Relaxed structures from a DFT study of an O vacancy in amorphous In-Ga-Zn oxide (In:Ga:Zn = 1:3:6)

They can include metastable forms and reference structures, such as a clean host or a free molecule. Learned potentials proposed many of the starting structures, and made any amorphous part.

A periodic cell (Ga21In7O83Zn42, charge +2), relaxed in r2SCAN:
153
Lattice="12.4301 0 0 0 12.4301 0 0 0 12.4301" pbc="T T T"
Ga 8.225 9.505 0.168
Zn 5.654 11.498 0.24
O 0.573 4.306 0.274
Ga 3.598 8.783 0.301
Zn 3.328 1.505 0.463
Zn 6.077 6.931 0.496
O 4.987 9.843 0.89
Zn 5.036 3.978 0.993
O 7.544 11.064 0.97
Zn 11.386 3.371 1.108
O 3.467 5.224 1.059
Ga 8.806 12.399 1.188
O 4.531 0.263 1.354
O 11.413 6.459 1.438
Zn 11.337 8.489 1.383
O 9.418 8.962 1.442
Ga 1.875 4.337 1.527
Zn 9.539 5.827 1.534
O 0.672 9.93 1.744
O 2.693 8.131 1.75
O 10.621 12.15 1.836
O 2.616 2.694 1.92
O 9.701 3.876 1.98
O 7.897 1.2 2.169
Zn 6.01 1.044 2.337
O 5.361 7.189 2.327
O 5.805 3.052 2.503
Zn 7.939 3.133 2.551
Zn 0.104 11.604 2.565
O 1.766 0.161 2.733
Zn 5.463 9.502 2.676
O 12.321 2.869 2.814
In 3.392 6.513 2.878
O 1.426 5.451 2.999
Zn 3.605 12.041 2.977
O 8.474 6.582 3.086
Ga 1.993 9.283 3.062
Ga 1.389 1.888 3.153
Zn 12.001 6.253 3.285
Ga 6.73 7.09 3.478
O 11.308 8.144 3.49
In 9.166 8.749 3.492
O 3.72 10.162 3.526
Zn 10.586 3.288 3.659
Zn 10.203 12.409 3.738
O 7.001 8.963 3.775
O 4.918 0.679 4.083
In 4.533 2.883 4.167
O 0.919 10.255 4.328
O 7.867 3.815 4.358
O 4.033 4.981 4.352
O 2.49 7.862 4.417
O 12.155 0.319 4.485
O 9.817 1.727 4.495
O 2.377 2.593 4.632
Zn 2.087 4.516 4.604
O 9.831 10.617 4.579
O 10.872 4.973 4.774
In 8.638 5.577 5.061
In 11.554 9.384 5.149
O 6.599 6.563 5.224
Zn 3.701 9.328 5.286
Zn 8.078 2.21 5.368
Ga 0.947 11.754 5.43
O 7.473 0.344 5.602
O 9.255 7.906 5.557
Ga 5.676 0.508 5.808
Zn 11.133 1.325 5.827
Zn 7.188 8.442 5.912
Zn 4.976 5.742 5.954
Zn 1.609 7.016 6.002
O 5.308 2.334 6.114
O 1.098 5.141 6.061
Zn 8.664 11.335 6.079
O 2.139 0.316 6.34
Ga 11.888 4.436 6.252
O 5.267 8.891 6.402
O 12.258 7.925 6.528
Zn 2.084 2.222 6.569
O 12.284 10.821 6.716
O 12.194 2.629 6.805
O 3.377 6.455 6.942
O 2.674 9.752 6.909
O 10.05 0.205 7.111
O 8.66 5.772 7.136
O 7.799 9.933 7.138
O 8.274 2.724 7.23
In 10.352 7.098 7.241
O 5.078 11.946 7.26
Zn 3.11 11.593 7.52
O 5.625 4.911 7.619
Zn 0.916 9.33 7.59
Ga 5.083 3.174 7.745
O 3.153 3.413 7.659
Zn 3.968 8.185 7.657
Zn 5.922 10.204 7.742
O 11.145 5.116 7.819
Ga 8.779 1.237 8.118
Ga 11.325 11.649 8.108
Zn 9.094 4.143 8.232
Ga 2.943 5.192 8.286
Zn 7.031 6.019 8.377
Ga 11.842 2.184 8.659
O 1.39 6.169 8.76
O 7.625 0.127 8.918
O 0.006 0.467 8.916
O 10.439 10.361 8.938
O 6.834 7.838 9.044
In 8.53 9.311 9.01
Zn 5.438 0.038 9.227
O 10.048 2.295 9.178
O 9.955 7.761 9.185
O 5.251 2.156 9.314
Ga 12.358 5.183 9.271
O 3.418 8.278 9.427
O 0.659 9.004 9.412
O 3.163 11.945 9.415
O 0.442 3.424 9.501
O 8.197 5.102 9.709
O 5.498 10.139 9.721
Ga 1.755 7.648 9.943
O 3.571 4.813 9.99
Zn 3.466 10.153 10.009
Zn 11.282 9.077 10.145
Zn 1.543 0.124 10.316
Zn 3.536 2.933 10.342
Zn 9.647 6.358 10.517
Ga 5.873 8.455 10.514
O 11.495 5.873 10.659
Zn 8.043 11.939 10.685
O 8.601 10.121 10.9
Ga 6.147 2.022 11.05
Zn 9.59 2.194 11.136
O 6.15 0.177 11.151
O 2.232 1.763 11.238
O 7.757 2.837 11.376
Zn 0.659 2.878 11.377
Ga 7.661 4.701 11.458
Zn 3.458 5.908 11.566
O 1.776 6.929 11.602
O 4.589 7.579 11.681
O 2.539 9.873 11.722
O 0.408 11.772 11.711
O 9.351 0.36 11.879
O 11.346 2.189 11.995
O 4.724 2.66 11.998
O 7.075 8.235 11.967
O 11.857 8.891 11.961
O 8.918 5.793 12.19
Zn 11.307 0.231 12.316
Zn 0.075 6.27 12.262
Ga 0.8 10.073 12.282
O 6.149 5.132 12.35

A periodic cell (Ga21In7O83Zn42, charge +2), relaxed in HSE06:
153
Lattice="12.4301 0 0 0 12.4301 0 0 0 12.4301" pbc="T T T"
Ga 8.216 9.51 0.175
O 0.571 4.299 0.277
Ga 3.609 8.797 0.306
Zn 5.654 11.509 0.254
Zn 3.342 1.51 0.443
Zn 6.062 6.929 0.5
O 4.995 9.847 0.898
Zn 5.045 3.982 0.985
O 7.548 11.077 0.955
Zn 11.406 3.337 1.129
O 3.477 5.237 1.054
Ga 8.802 12.412 1.172
O 4.527 0.269 1.363
O 11.41 6.473 1.43
Zn 11.308 8.493 1.37
Ga 1.889 4.357 1.503
Zn 9.543 5.812 1.524
O 9.397 8.971 1.458
O 2.709 8.145 1.756
O 0.705 9.973 1.768
O 10.601 12.153 1.833
O 2.603 2.704 1.877
O 9.716 3.87 1.983
O 7.886 1.207 2.146
Zn 6.001 1.065 2.349
O 5.364 7.188 2.34
O 5.796 3.066 2.515
Zn 7.954 3.126 2.559
Zn 0.108 11.632 2.594
Zn 5.455 9.492 2.687
O 1.773 0.176 2.823
O 12.328 2.845 2.84
In 3.396 6.522 2.869
O 1.438 5.454 2.979
Zn 3.617 12.054 3
Ga 1.431 1.921 3.138
O 8.47 6.573 3.084
Ga 2.01 9.295 3.068
Zn 12.01 6.268 3.267
Ga 6.736 7.088 3.482
O 11.302 8.154 3.488
In 9.167 8.731 3.501
O 3.728 10.168 3.542
Zn 10.587 3.287 3.666
Zn 10.17 12.385 3.735
O 7.009 8.954 3.778
O 4.927 0.7 4.097
In 4.571 2.908 4.191
O 4.045 4.993 4.344
O 7.879 3.812 4.362
O 2.503 7.852 4.409
O 0.945 10.221 4.367
O 12.097 0.23 4.495
O 9.818 1.717 4.487
O 2.419 2.613 4.616
Zn 2.104 4.53 4.588
O 9.82 10.586 4.587
O 10.859 4.967 4.776
In 8.633 5.575 5.057
In 11.559 9.389 5.137
O 6.601 6.559 5.22
Zn 3.692 9.319 5.298
Zn 8.098 2.206 5.378
Ga 0.938 11.738 5.434
O 7.472 0.335 5.595
O 9.251 7.881 5.552
Ga 5.685 0.515 5.814
Zn 11.125 1.302 5.819
Zn 7.183 8.441 5.908
O 1.084 5.139 6.027
Zn 4.975 5.753 5.957
Zn 1.604 7.01 5.994
O 5.312 2.339 6.125
Zn 8.657 11.325 6.086
Ga 11.882 4.434 6.242
O 2.119 0.313 6.336
O 5.262 8.885 6.416
Zn 2.127 2.216 6.546
O 12.242 7.928 6.51
O 12.272 10.812 6.726
O 12.16 2.629 6.792
O 3.37 6.451 6.944
O 2.67 9.744 6.921
O 10.043 0.197 7.12
O 8.665 5.764 7.125
O 8.266 2.708 7.239
In 10.347 7.092 7.227
O 7.804 9.92 7.151
O 5.078 11.946 7.252
Zn 3.109 11.594 7.509
O 5.624 4.917 7.622
Zn 0.901 9.323 7.584
O 3.16 3.418 7.657
Zn 3.954 8.181 7.666
Zn 5.927 10.204 7.742
Ga 5.088 3.185 7.75
O 11.151 5.128 7.801
Ga 8.778 1.229 8.125
Ga 11.319 11.645 8.113
Zn 9.078 4.137 8.222
Ga 2.948 5.193 8.287
Zn 7.037 6.025 8.38
Ga 11.833 2.181 8.64
O 1.39 6.155 8.756
O 7.618 0.135 8.923
O 12.426 0.469 8.909
In 8.544 9.305 9.011
O 10.43 10.385 8.975
O 6.854 7.84 9.065
Zn 5.413 0.036 9.233
O 10.046 2.287 9.171
O 9.962 7.767 9.16
O 5.253 2.164 9.311
Ga 12.353 5.181 9.254
O 3.396 8.265 9.431
O 0.651 8.986 9.404
O 3.158 11.929 9.407
O 0.412 3.423 9.494
O 8.197 5.099 9.704
O 5.486 10.123 9.718
Ga 1.739 7.635 9.94
O 3.573 4.82 9.986
Zn 3.456 10.136 10.013
Zn 11.293 9.087 10.152
Zn 1.544 0.133 10.311
Zn 3.549 2.941 10.339
Zn 9.65 6.35 10.495
Ga 5.898 8.465 10.527
O 11.501 5.891 10.634
Zn 8.028 11.927 10.684
O 8.562 10.104 10.895
Ga 6.155 2.021 11.038
O 6.136 0.182 11.149
Zn 9.594 2.186 11.129
O 2.234 1.777 11.223
O 7.757 2.841 11.36
Zn 0.648 2.876 11.367
Ga 7.668 4.701 11.453
Zn 3.46 5.933 11.553
O 1.763 6.919 11.595
O 4.593 7.597 11.679
O 2.541 9.876 11.736
O 0.423 11.789 11.726
O 9.346 0.356 11.864
O 11.344 2.182 12.003
O 4.739 2.663 11.991
O 7.072 8.236 11.989
O 11.858 8.939 11.979
O 8.933 5.778 12.175
Zn 11.3 0.224 12.314
Zn 0.064 6.247 12.252
Ga 0.812 10.097 12.311
O 6.17 5.134 12.358

A periodic cell (Ga21In7O83Zn42, charge +2), relaxed in r2SCAN:
153
Lattice="12.4301 0 0 0 12.4301 0 0 0 12.4301" pbc="T T T"
Ga 8.183 9.524 0.164
Zn 5.633 11.507 0.24
O 0.55 4.337 0.284
Ga 3.587 8.811 0.318
Zn 3.325 1.507 0.448
Zn 6.067 6.947 0.503
O 4.995 9.844 0.91
Zn 5.023 3.998 0.961
O 7.52 11.078 0.978
Zn 11.37 3.393 1.135
O 3.469 5.259 1.051
Ga 8.787 12.41 1.174
Zn 11.276 8.573 1.331
O 4.501 0.258 1.357
O 11.396 6.538 1.381
O 9.357 8.947 1.448
Ga 1.886 4.361 1.498
Zn 9.546 5.846 1.584
O 0.686 9.988 1.749
O 2.682 8.154 1.768
O 10.602 12.16 1.82
O 2.59 2.707 1.873
O 9.686 3.896 2.034
O 7.877 1.204 2.161
Zn 5.987 1.052 2.319
O 5.395 7.193 2.348
O 5.766 3.048 2.45
Zn 7.926 3.125 2.559
Zn 0.083 11.631 2.611
Zn 5.467 9.521 2.702
O 1.759 0.177 2.821
O 12.338 2.893 2.828
In 3.422 6.543 2.883
O 1.459 5.484 2.981
Zn 3.602 12.069 3.013
Zn 12.263 6.54 3.091
Ga 1.976 9.321 3.079
Ga 1.422 1.927 3.152
O 8.507 6.569 3.192
Ga 6.755 7.101 3.514
O 11.341 8.216 3.454
In 9.167 8.765 3.51
O 3.714 10.18 3.543
Zn 10.153 0.004 3.717
Zn 10.628 3.288 3.681
O 7.007 8.974 3.804
O 4.93 0.707 4.09
In 4.617 2.941 4.195
O 7.59 3.758 4.362
O 4.041 5.023 4.366
O 2.471 7.87 4.417
O 0.876 10.246 4.354
O 12.093 0.314 4.491
O 9.774 1.743 4.478
O 9.789 10.67 4.544
O 2.424 2.634 4.618
Zn 2.094 4.543 4.622
O 10.636 4.791 4.961
In 8.54 5.405 5.11
In 11.464 9.389 5.205
O 6.617 6.598 5.269
Zn 3.681 9.339 5.298
Zn 8.044 2.187 5.358
Ga 0.905 11.764 5.423
O 7.45 0.344 5.641
O 9.414 8.148 5.634
Ga 5.653 0.513 5.823
Zn 11.086 1.343 5.826
Zn 7.2 8.476 5.938
O 1 5.161 6.001
Zn 4.965 5.793 5.977
Zn 1.569 7.025 6.004
O 5.292 2.338 6.147
Zn 8.653 11.336 6.079
O 2.103 0.33 6.327
Ga 11.826 4.402 6.297
O 5.248 8.889 6.407
Zn 2.064 2.235 6.546
O 12.271 7.936 6.551
O 12.252 10.834 6.729
O 12.195 2.606 6.827
O 3.335 6.464 6.941
O 2.666 9.768 6.923
O 10.026 0.221 7.121
O 8.628 5.853 7.135
O 8.361 2.79 7.184
In 10.356 7.11 7.246
O 7.76 9.966 7.163
O 5.045 11.952 7.267
Zn 3.075 11.619 7.515
O 3.118 3.442 7.645
O 5.613 4.93 7.623
Zn 0.904 9.351 7.587
Zn 3.941 8.196 7.659
Ga 5.044 3.201 7.757
Zn 5.882 10.21 7.755
O 11.107 5.114 7.867
Ga 8.772 1.291 8.111
Ga 11.3 11.667 8.117
Zn 9.125 4.202 8.244
Ga 2.912 5.209 8.293
Zn 7.015 6.037 8.396
Ga 11.838 2.184 8.678
O 1.357 6.178 8.765
O 7.588 0.231 8.929
O 12.423 0.467 8.935
O 6.81 7.855 9.046
In 8.515 9.31 9.014
O 10.407 10.386 8.953
Zn 5.39 0.06 9.231
O 10.046 2.308 9.196
O 9.95 7.776 9.203
O 5.217 2.179 9.316
Ga 12.336 5.185 9.297
O 3.405 8.28 9.433
O 0.657 9.037 9.417
O 3.151 11.962 9.414
O 0.429 3.432 9.522
O 8.199 5.129 9.721
O 5.47 10.151 9.731
Ga 1.734 7.664 9.938
O 3.556 4.835 9.988
Zn 3.444 10.163 10.006
Zn 11.276 9.106 10.136
Zn 1.534 0.149 10.312
Zn 3.516 2.956 10.348
Ga 5.854 8.47 10.518
Zn 9.628 6.391 10.555
O 11.474 5.898 10.671
Zn 8.022 11.966 10.659
O 8.548 10.146 10.896
Ga 6.137 2.033 11.038
Zn 9.574 2.206 11.141
O 6.122 0.188 11.152
O 2.215 1.787 11.236
Zn 0.636 2.885 11.402
O 7.741 2.853 11.38
Ga 7.656 4.716 11.467
Zn 3.461 5.942 11.555
O 1.77 6.957 11.602
O 4.575 7.607 11.697
O 2.543 9.909 11.735
O 0.415 11.829 11.73
O 9.334 0.369 11.867
O 11.321 2.216 12.025
O 4.711 2.668 11.986
O 7.072 8.229 11.954
O 11.848 8.974 11.954
O 8.915 5.787 12.231
Zn 0.075 6.293 12.242
Zn 11.292 0.252 12.331
O 6.121 5.16 12.312
Ga 0.807 10.132 12.294

A periodic cell (Ga21In7O83Zn42, charge +2), relaxed in HSE06:
153
Lattice="12.4301 0 0 0 12.4301 0 0 0 12.4301" pbc="T T T"
Ga 8.167 9.53 0.167
O 0.558 4.323 0.289
Ga 3.597 8.823 0.323
Zn 5.632 11.518 0.254
Zn 3.337 1.513 0.441
Zn 6.053 6.943 0.504
O 5.002 9.846 0.919
Zn 5.036 3.998 0.957
O 3.483 5.268 1.047
O 7.522 11.091 0.963
Zn 11.391 3.361 1.153
Ga 8.784 12.421 1.158
Zn 11.229 8.564 1.302
O 4.502 0.264 1.367
O 11.393 6.544 1.366
Ga 1.905 4.374 1.482
O 9.324 8.948 1.461
Zn 9.551 5.829 1.575
O 2.701 8.163 1.775
O 0.737 10.032 1.769
O 10.585 12.162 1.813
O 2.588 2.716 1.855
O 9.7 3.889 2.035
O 7.867 1.21 2.137
Zn 5.978 1.073 2.337
O 5.404 7.192 2.362
O 5.755 3.062 2.47
Zn 7.943 3.114 2.566
Zn 0.097 11.647 2.637
Zn 5.457 9.509 2.713
O 1.767 0.195 2.878
O 12.346 2.88 2.85
In 3.43 6.55 2.876
O 1.473 5.496 2.957
Zn 3.609 12.079 3.029
Ga 1.45 1.95 3.147
Zn 12.285 6.57 3.055
Ga 1.992 9.331 3.085
O 8.511 6.563 3.202
O 11.345 8.234 3.434
Ga 6.767 7.099 3.52
In 9.174 8.757 3.519
O 3.721 10.184 3.558
Zn 10.627 3.283 3.687
Zn 10.136 12.413 3.709
O 7.017 8.966 3.812
O 4.931 0.725 4.105
In 4.63 2.958 4.21
O 7.608 3.754 4.365
O 4.047 5.033 4.36
O 2.48 7.861 4.409
O 0.892 10.218 4.385
O 12.061 0.255 4.496
O 9.777 1.73 4.47
O 9.779 10.651 4.543
O 2.447 2.652 4.611
Zn 2.099 4.557 4.602
O 10.616 4.769 4.976
In 8.541 5.399 5.107
In 11.462 9.376 5.198
O 6.623 6.601 5.27
Zn 3.661 9.335 5.31
Zn 8.065 2.183 5.368
Ga 0.89 11.743 5.433
O 7.447 0.339 5.636
O 9.46 8.158 5.634
Ga 5.659 0.526 5.83
Zn 11.078 1.32 5.821
Zn 7.169 8.488 5.931
O 0.981 5.158 5.966
Zn 4.963 5.798 5.978
Zn 1.565 7.016 6
Zn 8.645 11.327 6.076
O 5.297 2.35 6.151
O 2.076 0.324 6.331
Ga 11.82 4.395 6.292
O 5.233 8.895 6.422
Zn 2.084 2.23 6.53
O 12.271 7.93 6.541
O 12.23 10.821 6.735
O 12.172 2.602 6.82
O 3.331 6.46 6.945
O 2.656 9.766 6.936
O 10.02 0.215 7.128
O 8.638 5.859 7.119
O 8.369 2.781 7.191
In 10.362 7.11 7.238
O 7.762 9.951 7.168
O 5.042 11.961 7.261
Zn 3.073 11.622 7.507
O 3.122 3.447 7.64
O 5.615 4.934 7.623
Zn 0.886 9.345 7.584
Zn 3.921 8.194 7.668
Ga 5.042 3.211 7.758
Zn 5.886 10.222 7.756
O 11.11 5.12 7.856
Ga 8.775 1.287 8.119
Ga 11.29 11.663 8.121
Zn 9.123 4.205 8.229
Ga 2.916 5.209 8.295
Zn 7.022 6.041 8.395
Ga 11.831 2.175 8.665
O 1.357 6.161 8.764
O 7.581 0.247 8.935
O 12.415 0.463 8.93
In 8.526 9.302 9.009
O 10.392 10.409 8.984
O 6.83 7.854 9.063
Zn 5.346 0.064 9.243
O 10.049 2.296 9.194
O 9.957 7.782 9.184
O 5.216 2.19 9.314
Ga 12.333 5.177 9.283
O 3.379 8.268 9.437
O 0.643 9.018 9.412
O 3.152 11.95 9.409
O 0.406 3.425 9.518
O 8.203 5.126 9.713
O 5.456 10.133 9.726
Ga 1.716 7.652 9.935
O 3.557 4.84 9.986
Zn 3.436 10.146 10.012
Zn 11.28 9.122 10.144
Zn 1.539 0.158 10.311
Zn 3.531 2.964 10.355
Zn 9.632 6.382 10.535
Ga 5.876 8.477 10.526
O 11.478 5.901 10.649
Zn 8.007 11.955 10.653
O 8.505 10.128 10.886
Ga 6.146 2.03 11.026
O 6.106 0.191 11.146
Zn 9.578 2.195 11.135
O 2.221 1.798 11.23
Zn 0.627 2.878 11.394
O 7.742 2.856 11.364
Ga 7.663 4.715 11.46
Zn 3.461 5.964 11.544
O 1.756 6.945 11.594
O 4.577 7.622 11.693
O 2.544 9.908 11.745
O 0.431 11.845 11.744
O 9.329 0.362 11.852
O 11.319 2.208 12.033
O 4.728 2.666 11.984
O 7.064 8.23 11.972
O 11.841 9.032 11.972
O 8.924 5.777 12.219
Zn 0.069 6.257 12.23
Zn 11.286 0.244 12.33
O 6.141 5.159 12.318
Ga 0.82 10.156 12.322

A periodic cell (Ga21In7O83Zn42, charge +2), relaxed in r2SCAN:
153
Lattice="12.4301 0 0 0 12.4301 0 0 0 12.4301" pbc="T T T"
Ga 8.158 9.53 0.175
Zn 5.594 11.519 0.248
O 0.523 4.326 0.308
Ga 3.563 8.84 0.327
Zn 3.317 1.502 0.368
Zn 6.063 6.975 0.496
Zn 5.013 4.03 0.897
O 4.975 9.863 0.924
O 7.498 11.092 0.964
O 3.46 5.263 1.055
Ga 8.764 12.427 1.15
Zn 11.391 3.334 1.189
Zn 11.171 8.523 1.272
O 4.439 0.272 1.371
O 11.39 6.53 1.401
Ga 1.886 4.361 1.494
O 9.288 8.91 1.477
Zn 9.543 5.802 1.605
O 2.513 2.653 1.769
O 2.638 8.19 1.772
O 0.839 10.25 1.788
O 10.563 12.186 1.811
O 9.683 3.856 2.075
O 7.869 1.178 2.195
Zn 5.967 1.07 2.276
O 5.835 3.08 2.334
O 5.38 7.209 2.325
Zn 7.926 3.111 2.571
Zn 0.019 11.784 2.606
Zn 5.493 9.553 2.706
O 12.36 2.825 2.898
In 3.415 6.574 2.877
O 1.48 5.48 2.984
Zn 12.332 6.614 3.078
Ga 2.032 9.407 3.075
Zn 3.655 12.134 3.103
Ga 1.545 2.017 3.221
O 8.465 6.496 3.182
O 1.778 0.2 3.322
O 11.37 8.285 3.432
Ga 6.737 7.107 3.494
In 9.176 8.715 3.551
O 3.774 10.218 3.575
Zn 10.653 3.265 3.717
Zn 9.988 12.392 3.705
O 7.006 8.966 3.792
O 5.028 0.789 4.085
In 4.995 3.136 4.242
O 7.356 3.693 4.428
O 4.116 5.096 4.371
O 2.506 7.864 4.421
O 1.02 10.199 4.447
O 11.912 0.123 4.471
O 9.712 1.737 4.454
O 2.639 2.738 4.574
O 9.739 10.62 4.573
Zn 2.181 4.596 4.685
O 10.511 4.748 4.982
In 8.449 5.376 5.127
O 6.595 6.582 5.243
In 11.555 9.527 5.16
Ga 1.039 11.889 5.219
Zn 3.684 9.315 5.311
Zn 8.061 2.166 5.406
O 9.263 8.033 5.607
O 7.449 0.333 5.69
Ga 5.653 0.501 5.833
Zn 11.049 1.282 5.786
O 0.913 5.216 5.906
Zn 7.215 8.45 5.946
Zn 4.949 5.893 6.019
Zn 1.519 7.068 5.991
Zn 8.644 11.314 6.132
O 5.134 2.295 6.231
O 2.188 0.345 6.299
Ga 11.768 4.414 6.281
Zn 2.687 2.158 6.44
O 5.256 8.835 6.419
O 12.218 8.006 6.518
O 12.334 10.929 6.702
O 11.944 2.633 6.807
O 3.297 6.462 6.952
O 2.688 9.717 6.962
O 9.98 0.214 7.127
O 8.608 5.817 7.151
In 10.319 7.138 7.22
O 7.756 9.948 7.192
O 8.19 2.775 7.251
O 5.038 11.922 7.259
Zn 3.058 11.575 7.51
O 5.662 4.978 7.618
Zn 0.875 9.408 7.579
O 3.204 3.457 7.748
Zn 3.916 8.193 7.683
Ga 5.155 3.255 7.824
Zn 5.873 10.176 7.754
O 11.098 5.18 7.853
Ga 8.731 1.275 8.126
Ga 11.318 11.681 8.076
Zn 9.095 4.18 8.249
Ga 2.913 5.23 8.328
Zn 7.044 6.083 8.421
Ga 11.788 2.219 8.635
O 1.355 6.193 8.778
O 7.57 0.178 8.939
O 12.37 0.509 8.946
O 10.432 10.39 8.919
In 8.524 9.33 9.041
O 6.795 7.888 9.059
Zn 5.422 0.04 9.223
O 9.986 2.339 9.187
O 9.943 7.786 9.202
O 5.277 2.179 9.331
Ga 12.31 5.222 9.283
O 0.652 9.045 9.414
O 3.123 11.973 9.395
O 0.368 3.461 9.509
O 3.415 8.28 9.47
O 8.203 5.138 9.738
O 5.452 10.18 9.735
O 3.58 4.869 10.009
Ga 1.725 7.681 9.954
Zn 3.417 10.184 10.004
Zn 11.284 9.14 10.154
Zn 1.5 0.196 10.253
Zn 3.515 2.972 10.292
Ga 5.806 8.486 10.512
Zn 9.625 6.399 10.558
O 11.478 5.945 10.674
Zn 8.007 11.948 10.679
O 8.623 10.152 10.93
Ga 6.143 2.037 11.055
Zn 9.562 2.246 11.137
O 6.116 0.193 11.177
O 2.201 1.824 11.175
Zn 0.609 2.904 11.378
O 7.731 2.872 11.425
Ga 7.648 4.737 11.475
Zn 3.455 5.97 11.566
O 1.752 6.966 11.618
O 4.553 7.634 11.722
O 2.527 9.931 11.731
O 0.426 11.905 11.733
O 9.311 0.4 11.851
O 7.049 8.257 11.93
O 11.3 2.236 12.031
O 4.694 2.675 11.961
O 11.843 9.085 12.006
O 8.918 5.791 12.249
Zn 11.256 0.262 12.28
O 6.09 5.207 12.253
Zn 0.075 6.259 12.258
Ga 0.819 10.226 12.344

A periodic cell (Ga21In7O83Zn42, charge +2), relaxed in HSE06:
153
Lattice="12.4301 0 0 0 12.4301 0 0 0 12.4301" pbc="T T T"
Ga 8.154 9.537 0.183
O 0.528 4.32 0.313
Ga 3.58 8.851 0.331
Zn 5.599 11.532 0.262
Zn 3.322 1.513 0.376
Zn 6.051 6.972 0.5
Zn 5.025 4.032 0.896
O 4.986 9.867 0.931
O 7.507 11.106 0.954
Ga 8.767 0.009 1.146
O 3.468 5.267 1.052
Zn 11.406 3.315 1.201
Zn 11.145 8.522 1.255
O 4.444 0.278 1.38
O 11.388 6.543 1.393
Ga 1.898 4.37 1.484
O 9.278 8.929 1.494
Zn 9.544 5.793 1.595
O 2.503 2.661 1.77
O 2.663 8.198 1.777
O 0.863 10.255 1.795
O 10.559 12.183 1.812
O 9.689 3.854 2.071
O 7.862 1.189 2.174
Zn 5.961 1.089 2.299
O 5.383 7.205 2.339
O 5.821 3.093 2.359
Zn 7.93 3.11 2.58
Zn 0.037 11.784 2.612
Zn 5.487 9.545 2.715
O 12.358 2.82 2.912
In 3.42 6.577 2.871
O 1.491 5.491 2.963
Zn 12.334 6.623 3.059
Ga 2.048 9.41 3.078
Zn 3.657 12.14 3.11
Ga 1.546 2.024 3.223
O 8.462 6.494 3.18
O 1.779 0.212 3.326
O 11.364 8.286 3.441
Ga 6.744 7.108 3.499
In 9.182 8.706 3.562
O 3.777 10.221 3.586
Zn 10.64 3.262 3.716
Zn 10.007 12.374 3.707
O 7.015 8.961 3.794
O 5.021 0.798 4.1
In 4.993 3.146 4.254
O 7.375 3.696 4.431
O 4.115 5.096 4.366
O 2.506 7.862 4.413
O 1.024 10.202 4.447
O 11.919 0.116 4.477
O 9.719 1.721 4.452
O 2.631 2.746 4.576
O 9.752 10.602 4.585
Zn 2.178 4.604 4.663
O 10.492 4.731 4.991
In 8.446 5.381 5.123
O 6.593 6.577 5.238
In 11.568 9.526 5.15
Ga 1.036 11.884 5.228
Zn 3.679 9.309 5.319
Zn 8.072 2.161 5.407
O 9.252 8.011 5.602
O 7.445 0.325 5.676
Ga 5.658 0.514 5.838
Zn 11.045 1.276 5.792
O 0.89 5.22 5.866
Zn 7.21 8.449 5.942
Zn 4.945 5.891 6.018
Zn 1.512 7.06 5.988
Zn 8.64 11.313 6.135
O 5.159 2.312 6.227
O 2.171 0.346 6.308
Ga 11.76 4.413 6.274
Zn 2.648 2.166 6.437
O 5.252 8.834 6.432
O 12.204 8.008 6.506
O 12.319 10.92 6.702
O 11.941 2.636 6.806
O 3.289 6.459 6.952
O 2.682 9.719 6.965
O 9.982 0.21 7.135
O 8.607 5.814 7.142
O 8.216 2.76 7.248
In 10.31 7.136 7.208
O 7.764 9.941 7.201
O 5.043 11.929 7.256
Zn 3.064 11.58 7.506
O 5.648 4.98 7.627
Zn 0.865 9.404 7.574
O 3.196 3.463 7.735
Zn 3.901 8.19 7.686
Ga 5.136 3.26 7.822
O 11.101 5.19 7.838
Zn 5.881 10.18 7.752
Ga 8.74 1.271 8.136
Ga 11.317 11.678 8.08
Zn 9.084 4.18 8.236
Ga 2.918 5.232 8.329
Zn 7.044 6.082 8.423
Ga 11.786 2.212 8.629
O 1.354 6.178 8.773
O 7.57 0.193 8.948
O 12.371 0.507 8.937
O 10.425 10.412 8.948
In 8.536 9.327 9.039
O 6.821 7.886 9.081
Zn 5.408 0.043 9.227
O 9.993 2.325 9.19
O 9.947 7.793 9.177
O 5.27 2.19 9.33
Ga 12.305 5.218 9.267
O 0.645 9.03 9.404
O 3.12 11.955 9.395
O 0.347 3.459 9.508
O 3.392 8.266 9.468
O 8.204 5.132 9.733
O 5.446 10.162 9.731
Ga 1.712 7.668 9.948
O 3.574 4.87 10.008
Zn 3.415 10.165 10.009
Zn 11.293 9.149 10.153
Zn 1.506 0.198 10.258
Zn 3.526 2.977 10.306
Zn 9.626 6.39 10.535
Ga 5.838 8.494 10.526
O 11.479 5.951 10.653
Zn 7.999 11.943 10.682
O 8.585 10.138 10.922
Ga 6.147 2.037 11.045
Zn 9.566 2.236 11.136
O 6.106 0.198 11.171
O 2.203 1.831 11.177
Zn 0.602 2.904 11.375
O 7.73 2.874 11.407
Ga 7.656 4.735 11.47
Zn 3.454 5.99 11.557
O 1.74 6.956 11.608
O 4.559 7.648 11.714
O 2.531 9.928 11.742
O 0.434 11.905 11.743
O 9.313 0.394 11.847
O 11.302 2.228 12.04
O 4.707 2.673 11.964
O 7.047 8.261 11.959
O 11.841 9.111 12.011
O 8.928 5.781 12.235
Zn 0.065 6.238 12.245
Zn 11.257 0.256 12.279
O 6.111 5.205 12.263
Ga 0.828 10.229 12.355
